Relaxed structures: R-3m TlSbTe2(0001) on I-42m Cu2CdSnTe4(101)

8 cells of TlSbTe2(0001) on 3 of Cu2CdSnTe4(101), with [1-100] along [11-1]; the film is strained by −1.6% and −4.5% in the plane and +4.2% along its normal. The learned potential PET-MAD placed the film on the substrate, for up to three pairs of terminations. DFT then relaxed up to 6 Å on each side of the interface, with the rest of the substrate held and the rest of the film rigid, and the same atoms of each slab alone.

The interface (12 Cd, 24 Cu, 24 Sb, 12 Sn, 96 Te and 24 Tl atoms), relaxed in r2SCAN+rVV10:
192
Lattice="-3.1068 6.9127 0 -15.5341 -6.9127 0 0 0 60.48" pbc="T T F"
Te -16.591 0.391 7.059
Te -10.377 0.391 7.059
Te -4.164 0.392 7.059
Cu -12.146 -1.012 7.924
Cu -5.933 -1.012 7.924
Cu -2.826 5.901 7.924
Cd -14.93 -4.82 8.618
Cd -11.823 2.093 8.618
Cd -5.61 2.093 8.618
Te -14.12 -2.07 8.927
Te -7.907 -2.07 8.927
Te -4.8 4.843 8.927
Cu -15.758 -0.042 9.453
Cu -9.545 -0.042 9.453
Cu -3.331 -0.042 9.453
Te -14.024 1.739 10.359
Te -7.81 1.739 10.359
Te -1.597 1.739 10.359
Sn -12.402 -2.861 10.979
Sn -9.295 4.052 10.979
Sn -3.082 4.052 10.979
Te -17.108 -0.603 11.58
Te -10.894 -0.603 11.58
Te -4.681 -0.602 11.58
Cu -15.534 -5.62 12.362
Cu -12.427 1.293 12.362
Cu -6.214 1.293 12.362
Te -13.968 -3.736 13.139
Te -10.861 3.177 13.139
Te -4.648 3.177 13.139
Cd -15.534 -1.465 13.75
Cd -9.32 -1.465 13.75
Cd -6.214 5.447 13.75
Te -13.968 0.805 14.361
Te -7.754 0.805 14.361
Te -1.541 0.805 14.361
Cu -12.427 -4.223 15.138
Cu -9.32 2.689 15.138
Cu -3.107 2.689 15.138
Te -17.1 -2.328 15.937
Te -10.886 -2.328 15.937
Te -7.78 4.585 15.937
Sn -12.427 -0.069 16.525
Sn -6.214 -0.069 16.525
Sn -3.107 6.844 16.525
Te -13.993 -4.722 17.114
Te -10.886 2.19 17.114
Te -4.673 2.19 17.114
Cu -15.534 -2.827 17.913
Cu -9.32 -2.827 17.913
Cu -6.214 4.086 17.913
Te -13.968 -0.943 18.69
Te -7.754 -0.943 18.69
Te -4.648 5.97 18.69
Cd -15.534 1.327 19.301
Cd -9.32 1.327 19.301
Cd -3.107 1.327 19.301
Te -17.075 -3.315 19.911
Te -10.861 -3.315 19.911
Te -7.754 3.598 19.911
Cu -12.427 -1.431 20.688
Cu -6.214 -1.431 20.688
Cu -3.107 5.482 20.688
Te -17.1 0.465 21.488
Te -10.886 0.465 21.488
Te -4.673 0.465 21.488
Sn -15.534 -4.189 22.076
Sn -12.427 2.724 22.076
Sn -6.214 2.724 22.076
Te -13.993 -1.93 22.664
Te -7.78 -1.93 22.664
Te -4.673 4.983 22.664
Cu -15.49 0.005 23.435
Cu -9.285 -0.008 23.431
Cu -3.057 0.006 23.414
Te -14.001 1.917 24.254
Te -7.764 1.878 24.261
Te -1.533 1.868 24.258
Cd -6.237 -2.756 24.873
Cd -3.109 4.159 24.892
Cd -12.521 -2.733 24.969
Te -16.987 -0.564 25.443
Te -10.797 -0.535 25.427
Te -4.627 -0.503 25.377
Cu -12.391 1.319 26.16
Cu -6.202 1.352 26.22
Cu -15.541 -5.703 26.262
Te -10.981 3.386 27.039
Te -14.125 -3.7 27.085
Te -4.645 3.245 27.082
Sn -6.244 5.502 27.561
Sn -15.735 -1.471 27.846
Sn -9.537 -1.294 27.878
Te -13.854 0.588 28.141
Te -7.493 0.665 28.3
Te -1.48 0.675 28.288
Tl -8.314 3.615 28.803
Tl -11.704 -3.386 29.25
Tl -2.938 4.944 29.429
Tl -11.009 1.098 29.635
Te -13.749 -2.582 31.713
Te -17.177 0.048 31.715
Te -5.876 0.867 31.716
Te -2.053 2.584 31.689
Te -9.411 3.421 31.679
Te -5.545 5.151 31.668
Te -9.747 -0.99 31.784
Te -13.327 1.731 31.82
Sb -16.241 -2.268 33.422
Sb -1.014 0.273 33.386
Sb -8.313 1.117 33.426
Sb -4.519 2.886 33.394
Sb -12.755 -4.855 33.502
Sb -8.821 -3.237 33.544
Sb -4.868 -1.381 33.464
Sb -12.277 -0.592 33.461
Te -15.159 -4.572 35.278
Te -11.22 -2.87 35.304
Te -7.325 -1.11 35.317
Te -14.746 -0.261 35.308
Te -3.47 0.596 35.278
Te -10.825 1.428 35.345
Te -6.961 3.192 35.295
Te -3.099 4.945 35.297
Tl -13.699 -2.544 37.459
Tl -9.815 -0.816 37.459
Tl -17.194 0.048 37.459
Tl -5.932 0.913 37.459
Tl -13.311 1.777 37.459
Tl -2.048 2.641 37.459
Tl -9.427 3.505 37.459
Tl -5.543 5.233 37.459
Te -12.659 -4.863 39.715
Te -8.775 -3.135 39.715
Te -16.154 -2.271 39.715
Te -4.892 -1.407 39.715
Te -12.27 -0.543 39.715
Te -1.008 0.322 39.715
Te -8.387 1.186 39.715
Te -4.503 2.914 39.715
Sb -15.124 -4.561 41.502
Sb -11.24 -2.833 41.502
Sb -7.357 -1.105 41.502
Sb -14.735 -0.241 41.502
Sb -3.473 0.623 41.502
Sb -10.852 1.488 41.502
Sb -6.968 3.216 41.502
Sb -3.085 4.944 41.502
Te -13.702 -2.53 43.288
Te -9.819 -0.802 43.288
Te -17.198 0.062 43.288
Te -5.935 0.926 43.288
Te -13.314 1.79 43.288
Te -2.052 2.655 43.288
Te -9.431 3.519 43.288
Te -5.547 5.247 43.288
Tl -12.663 -4.848 45.544
Tl -8.78 -3.12 45.544
Tl -16.158 -2.256 45.544
Tl -4.896 -1.392 45.544
Tl -12.275 -0.528 45.544
Tl -1.013 0.337 45.544
Tl -8.391 1.201 45.544
Tl -4.508 2.929 45.544
Te -15.118 -4.575 47.8
Te -11.235 -2.847 47.8
Te -7.351 -1.119 47.8
Te -14.73 -0.255 47.8
Te -3.468 0.609 47.8
Te -10.847 1.474 47.8
Te -6.963 3.202 47.8
Te -3.079 4.93 47.8
Sb -13.727 -2.479 49.445
Sb -9.844 -0.751 49.445
Sb -5.96 0.978 49.445
Sb -2.077 2.706 49.445
Sb -17.203 0.074 49.786
Sb -13.319 1.802 49.786
Sb -9.436 3.53 49.786
Sb -5.552 5.258 49.786
Te -12.691 -4.78 51.447
Te -8.807 -3.051 51.447
Te -16.157 -2.253 51.408
Te -4.923 -1.323 51.447
Te -12.273 -0.525 51.408
Te -1.04 0.405 51.447
Te -8.39 1.203 51.408
Te -4.506 2.931 51.408
Tl -14.744 -0.179 53.417
Tl -10.861 1.549 53.417
Tl -6.977 3.277 53.417
Tl -3.094 5.005 53.417

The strained slab of R-3m TlSbTe2(0001) alone (24 Sb, 48 Te and 24 Tl atoms), relaxed in r2SCAN+rVV10:
96
Lattice="-3.1068 6.9127 0 -15.5341 -6.9127 0 0 0 38.4" pbc="T T F"
Tl -14.727 -0.34 7.37
Tl -10.843 1.389 7.37
Tl -6.96 3.118 7.371
Tl -3.075 4.845 7.37
Te -13.682 -2.662 9.285
Te -9.799 -0.934 9.285
Te -17.223 0.041 9.329
Te -5.915 0.794 9.285
Te -13.339 1.768 9.328
Te -2.031 2.522 9.286
Te -9.457 3.497 9.329
Te -5.572 5.226 9.329
Sb -16.165 -2.31 10.932
Sb -12.281 -0.582 10.932
Sb -8.399 1.147 10.931
Sb -4.515 2.875 10.932
Sb -12.653 -4.934 11.261
Sb -8.77 -3.207 11.261
Sb -4.886 -1.478 11.261
Sb -1.003 0.249 11.262
Te -15.15 -4.557 12.883
Te -11.267 -2.829 12.882
Te -7.383 -1.101 12.882
Te -14.736 -0.299 12.882
Te -3.5 0.628 12.882
Te -10.852 1.429 12.882
Te -6.969 3.157 12.882
Te -3.086 4.885 12.882
Tl -13.729 -2.519 15.175
Tl -9.846 -0.791 15.175
Tl -17.224 0.073 15.175
Tl -5.962 0.937 15.175
Tl -13.341 1.801 15.175
Tl -2.079 2.665 15.175
Tl -9.457 3.529 15.175
Tl -5.574 5.258 15.175
Te -12.689 -4.839 17.431
Te -8.806 -3.11 17.431
Te -16.184 -2.246 17.431
Te -4.922 -1.382 17.431
Te -12.301 -0.518 17.431
Te -1.039 0.346 17.431
Te -8.417 1.21 17.431
Te -4.534 2.938 17.431
Sb -15.154 -4.537 19.218
Sb -11.27 -2.808 19.218
Sb -7.387 -1.08 19.218
Sb -14.766 -0.216 19.218
Sb -3.503 0.648 19.218
Sb -10.882 1.512 19.218
Sb -6.999 3.24 19.218
Sb -3.115 4.968 19.218
Te -13.733 -2.505 21.004
Te -9.849 -0.777 21.004
Te -17.228 0.087 21.004
Te -5.966 0.951 21.004
Te -13.344 1.815 21.004
Te -2.082 2.679 21.004
Te -9.461 3.543 21.004
Te -5.577 5.271 21.004
Tl -12.694 -4.823 23.259
Tl -8.81 -3.095 23.259
Tl -16.189 -2.231 23.259
Tl -4.926 -1.367 23.259
Tl -12.305 -0.503 23.259
Tl -1.043 0.361 23.259
Tl -8.422 1.225 23.259
Tl -4.538 2.953 23.259
Te -15.149 -4.551 25.516
Te -11.265 -2.822 25.516
Te -7.382 -1.094 25.516
Te -14.76 -0.23 25.516
Te -3.498 0.634 25.516
Te -10.877 1.498 25.516
Te -6.993 3.226 25.516
Te -3.11 4.954 25.516
Sb -13.757 -2.454 27.161
Sb -9.874 -0.726 27.161
Sb -5.99 1.002 27.161
Sb -2.107 2.73 27.161
Sb -17.233 0.098 27.502
Sb -13.35 1.826 27.502
Sb -9.466 3.555 27.502
Sb -5.583 5.283 27.502
Te -16.187 -2.229 29.124
Te -12.303 -0.5 29.124
Te -8.42 1.228 29.124
Te -4.536 2.956 29.124
Te -12.721 -4.755 29.162
Te -8.837 -3.027 29.162
Te -4.954 -1.299 29.162
Te -1.07 0.429 29.162
Tl -14.775 -0.155 31.132
Tl -10.891 1.574 31.132
Tl -7.008 3.302 31.132
Tl -3.124 5.03 31.132

The interface (12 Cd, 24 Cu, 24 Sb, 12 Sn, 96 Te and 24 Tl atoms), relaxed in r2SCAN+rVV10:
192
Lattice="-3.1068 6.9127 0 -15.5341 -6.9127 0 0 0 60.48" pbc="T T F"
Te -14.167 1.602 7.046
Te -7.953 1.602 7.046
Te -1.739 1.602 7.046
Te -16.925 -0.625 7.871
Te -10.712 -0.625 7.871
Te -4.498 -0.625 7.871
Sn -12.024 -3.057 8.112
Sn -8.917 3.855 8.112
Sn -2.703 3.856 8.112
Cu -15.467 -5.799 8.868
Cu -12.36 1.114 8.868
Cu -6.146 1.114 8.868
Te -14.102 -3.772 9.775
Te -10.995 3.14 9.775
Te -4.781 3.14 9.775
Cd -15.598 -1.401 10.276
Cd -9.384 -1.401 10.276
Cd -3.17 -1.401 10.276
Te -13.925 0.783 10.915
Te -7.711 0.783 10.915
Te -1.497 0.783 10.915
Cu -12.417 -4.242 11.689
Cu -9.31 2.671 11.689
Cu -3.096 2.671 11.689
Te -17.1 -2.328 12.513
Te -10.886 -2.328 12.513
Te -7.78 4.585 12.513
Sn -12.427 -0.069 13.101
Sn -6.214 -0.069 13.101
Sn -3.107 6.844 13.101
Te -13.993 -4.722 13.69
Te -10.886 2.19 13.69
Te -4.673 2.19 13.69
Cu -15.534 -2.827 14.489
Cu -9.32 -2.827 14.489
Cu -6.214 4.086 14.489
Te -13.968 -0.943 15.266
Te -7.754 -0.943 15.266
Te -4.648 5.97 15.266
Cd -15.534 1.327 15.877
Cd -9.32 1.327 15.877
Cd -3.107 1.327 15.877
Te -17.075 -3.315 16.487
Te -10.861 -3.315 16.487
Te -7.754 3.598 16.487
Cu -12.427 -1.431 17.264
Cu -6.214 -1.431 17.264
Cu -3.107 5.482 17.264
Te -17.1 0.465 18.064
Te -10.886 0.465 18.064
Te -4.673 0.465 18.064
Sn -15.534 -4.189 18.652
Sn -12.427 2.724 18.652
Sn -6.214 2.724 18.652
Te -13.993 -1.93 19.24
Te -7.78 -1.93 19.24
Te -4.673 4.983 19.24
Cu -15.534 -0.034 20.04
Cu -9.32 -0.034 20.04
Cu -3.107 -0.034 20.04
Te -13.968 1.85 20.817
Te -7.754 1.85 20.817
Te -1.541 1.85 20.817
Cd -12.427 -2.793 21.427
Cd -9.32 4.12 21.427
Cd -3.107 4.12 21.427
Te -17.075 -0.522 22.038
Te -10.861 -0.522 22.038
Te -4.648 -0.522 22.038
Cu -15.534 -5.551 22.815
Cu -12.427 1.362 22.815
Cu -6.214 1.362 22.815
Te -13.986 -3.675 23.615
Te -10.844 3.198 23.641
Te -4.646 3.239 23.608
Sn -6.144 5.527 24.148
Sn -9.315 -1.462 24.197
Sn -15.527 -1.413 24.206
Te -7.784 0.822 24.849
Te -14.061 0.926 24.819
Te -1.633 0.982 24.762
Cu -9.469 2.627 25.744
Cu -12.697 -4.263 25.757
Cu -3.359 2.782 25.763
Te -7.709 4.525 26.244
Te -11.112 -2.189 26.257
Te -17.259 -2.074 26.346
Cd -15.033 -6.25 26.544
Cd -5.674 0.267 26.604
Cd -12.061 0.495 26.758
Cu -5.718 3.362 27.213
Cu -9.197 -3.036 27.546
Cu -15.401 -2.869 27.758
Te -3.987 1.827 28.044
Te -13.652 -4.54 28.127
Te -10.5 2.313 28.078
Tl -14.329 -0.419 29.368
Tl -9.25 -0.887 29.46
Tl -2.998 5.051 29.633
Tl -6.906 3.309 29.75
Te -15.877 -2.293 31.364
Te -11.879 -0.548 31.448
Te -12.248 -4.902 31.501
Te -4.67 -1.248 31.647
Te -0.802 0.456 31.559
Te -8.463 -3.1 31.652
Te -8.122 1.17 31.663
Te -4.291 2.97 31.669
Sb -16.892 0.043 33.141
Sb -13.363 -2.562 33.256
Sb -13.013 1.706 33.285
Sb -5.262 5.299 33.276
Sb -9.504 -0.918 33.443
Sb -9.14 3.543 33.383
Sb -5.703 0.967 33.472
Sb -1.782 2.681 33.513
Te -14.768 -4.593 35.045
Te -10.994 -2.938 35.072
Te -14.434 -0.326 35.053
Te -7.066 -1.134 35.192
Te -3.169 0.68 35.179
Te -10.547 1.469 35.229
Te -6.675 3.271 35.218
Te -2.773 4.988 35.152
Tl -12.349 -4.91 37.397
Tl -8.465 -3.182 37.397
Tl -15.844 -2.318 37.397
Tl -4.582 -1.454 37.397
Tl -11.961 -0.59 37.397
Tl -0.698 0.274 37.397
Tl -8.077 1.138 37.397
Tl -4.194 2.866 37.397
Te -13.389 -2.591 39.654
Te -9.505 -0.863 39.654
Te -16.884 0.001 39.654
Te -5.622 0.865 39.654
Te -13.001 1.729 39.654
Te -1.738 2.593 39.654
Te -9.117 3.457 39.654
Te -5.233 5.186 39.654
Sb -14.808 -4.621 41.44
Sb -10.924 -2.893 41.44
Sb -7.04 -1.165 41.44
Sb -14.419 -0.301 41.44
Sb -3.157 0.563 41.44
Sb -10.536 1.427 41.44
Sb -6.652 3.155 41.44
Sb -2.769 4.884 41.44
Te -12.345 -4.924 43.226
Te -8.462 -3.196 43.226
Te -15.84 -2.332 43.226
Te -4.578 -1.468 43.226
Te -11.957 -0.604 43.226
Te -0.695 0.26 43.226
Te -8.073 1.124 43.226
Te -4.19 2.852 43.226
Tl -13.384 -2.606 45.482
Tl -9.501 -0.878 45.482
Tl -16.88 -0.014 45.482
Tl -5.617 0.85 45.482
Tl -12.996 1.714 45.482
Tl -1.734 2.578 45.482
Tl -9.113 3.442 45.482
Tl -5.229 5.17 45.482
Te -14.813 -4.607 47.739
Te -10.929 -2.879 47.739
Te -7.046 -1.151 47.739
Te -14.425 -0.287 47.739
Te -3.162 0.577 47.739
Te -10.541 1.441 47.739
Te -6.657 3.169 47.739
Te -2.774 4.897 47.739
Sb -12.321 -4.976 49.383
Sb -8.437 -3.247 49.383
Sb -4.554 -1.519 49.383
Sb -0.67 0.209 49.383
Sb -15.835 -2.344 49.725
Sb -11.952 -0.615 49.725
Sb -8.068 1.113 49.725
Sb -4.184 2.841 49.725
Te -16.881 -0.017 51.346
Te -12.998 1.712 51.346
Te -9.114 3.44 51.346
Te -5.231 5.168 51.346
Te -13.357 -2.675 51.385
Te -9.474 -0.947 51.385
Te -5.59 0.782 51.385
Te -1.707 2.51 51.385
Tl -14.41 -0.363 53.355
Tl -10.527 1.366 53.355
Tl -6.643 3.094 53.355
Tl -2.76 4.822 53.355
